Relaxed structures from a DFT study of TiBr4 adsorbed on bare anatase TiO2(101)

They can include metastable forms and reference structures, such as a clean host or a free molecule. Learned potentials proposed many of the starting structures, and made any amorphous part.

A slab (Br4O96Ti49), relaxed in r2SCAN+rVV10 with the first 36 atoms held:
149
Lattice="11.3252 0 0 0 10.2475 0 0 0 34" pbc="T T F"
O 3.773 1.525 5
O 7.548 1.525 5
O 11.323 1.525 5
O 1.885 6.649 5
O 5.661 6.649 5
O 9.436 6.649 5
O 1.886 3.627 5.66
O 5.661 3.627 5.66
O 9.436 3.627 5.66
O 3.773 8.751 5.66
O 7.548 8.751 5.66
O 11.323 8.751 5.66
Ti 3.774 3.12 5.878
Ti 7.549 3.12 5.878
Ti 11.324 3.12 5.878
Ti 1.886 8.243 5.878
Ti 5.661 8.243 5.878
Ti 9.436 8.243 5.878
Ti 3.773 0.345 6.408
Ti 7.548 0.345 6.408
Ti 11.323 0.345 6.408
O 3.773 5.083 6.402
O 7.548 5.083 6.402
O 11.323 5.083 6.402
Ti 1.885 5.469 6.408
Ti 5.66 5.469 6.408
Ti 9.435 5.469 6.408
O 1.886 10.207 6.402
O 5.661 10.207 6.402
O 9.436 10.207 6.402
O 3.773 2.171 7.378
O 7.549 2.171 7.378
O 11.324 2.171 7.378
O 1.886 7.295 7.378
O 5.661 7.295 7.378
O 9.436 7.295 7.378
O 3.775 10.166 8.448
O 11.323 10.166 8.448
O 1.886 5.038 8.45
O 5.662 5.036 8.459
O 9.435 5.036 8.459
O 7.549 10.163 8.455
Ti 3.775 1.673 9.318
Ti 7.549 1.669 9.308
Ti 11.323 1.673 9.318
Ti 1.886 6.793 9.32
Ti 5.66 6.783 9.321
Ti 9.439 6.783 9.321
O 1.886 2.073 9.369
O 5.664 2.071 9.373
O 9.434 2.071 9.373
O 3.775 7.191 9.37
O 7.549 7.189 9.371
O 11.323 7.191 9.37
O 1.887 8.688 9.94
O 5.663 8.687 9.938
O 9.435 8.687 9.938
O 3.776 3.565 9.951
O 7.549 3.562 9.953
O 11.322 3.565 9.951
Ti 5.664 3.948 10.012
Ti 9.434 3.948 10.012
Ti 1.886 3.951 9.993
Ti 3.776 9.073 9.986
Ti 7.549 9.057 9.997
Ti 11.322 9.073 9.986
O 3.776 0.614 10.838
O 7.549 0.607 10.843
O 11.322 0.614 10.838
O 1.887 5.734 10.841
O 5.668 5.734 10.852
O 9.431 5.734 10.852
O 3.788 8.661 11.948
O 11.311 8.661 11.948
O 1.887 3.535 11.962
O 5.667 3.529 11.983
O 9.432 3.529 11.983
O 7.55 8.644 11.973
Ti -0.001 0.206 12.799
Ti 3.775 0.206 12.799
Ti 7.55 0.212 12.761
O 1.887 0.594 12.847
Ti 1.887 5.32 12.812
Ti 5.658 5.308 12.822
Ti 9.442 5.308 12.822
O 5.666 0.591 12.862
O 9.434 0.591 12.862
O 3.778 5.704 12.858
O 7.55 5.708 12.88
O 11.322 5.704 12.858
O 3.776 2.077 13.446
O 11.324 2.077 13.446
O 1.887 7.207 13.399
O 7.55 2.068 13.472
Ti 1.887 2.481 13.492
Ti 5.663 2.47 13.534
Ti 9.436 2.47 13.534
O 5.664 7.195 13.46
O 9.436 7.195 13.46
Ti 0 7.603 13.472
Ti 3.775 7.603 13.472
Ti 7.55 7.572 13.518
O 0.008 9.363 14.328
O 3.768 9.364 14.328
O 7.55 9.374 14.329
O 1.888 4.245 14.35
O 5.67 4.24 14.366
O 9.43 4.24 14.366
O 1.887 2.005 15.434
O 0.039 7.127 15.412
O 3.737 7.127 15.412
O 5.635 2.01 15.481
O 9.464 2.01 15.48
O 7.551 7.165 15.52
Ti 7.551 9.057 16.233
O 5.659 9.373 16.326
O 9.443 9.373 16.324
Ti 1.888 3.823 16.403
Ti 5.636 3.83 16.402
Ti 9.465 3.831 16.403
O 0.004 4.216 16.393
O 3.772 4.216 16.394
O 7.55 4.288 16.424
Ti 0.001 8.967 16.361
Ti 3.775 8.967 16.361
O 1.888 9.353 16.353
Ti 1.888 1.051 16.933
Ti 0.014 6.194 16.92
Ti 3.761 6.194 16.921
Ti 5.648 1.056 17.026
Ti 9.452 1.056 17.026
Ti 7.55 6.118 17.033
O 0.017 0.552 17.144
O 3.759 0.552 17.145
O 7.551 0.593 17.057
O 5.639 5.714 17.1
O 9.461 5.713 17.102
O 1.888 5.67 17.161
O 1.888 2.656 17.807
O 5.665 2.693 17.834
O 9.437 2.693 17.834
O 3.78 7.797 17.778
O 11.32 7.797 17.778
O 7.552 7.986 17.871
Br 5.68 9.898 19.649
Br 9.424 9.899 19.645
Br 7.545 5.79 19.683
Ti 7.552 8.385 19.705
Br 7.558 8.121 22.076
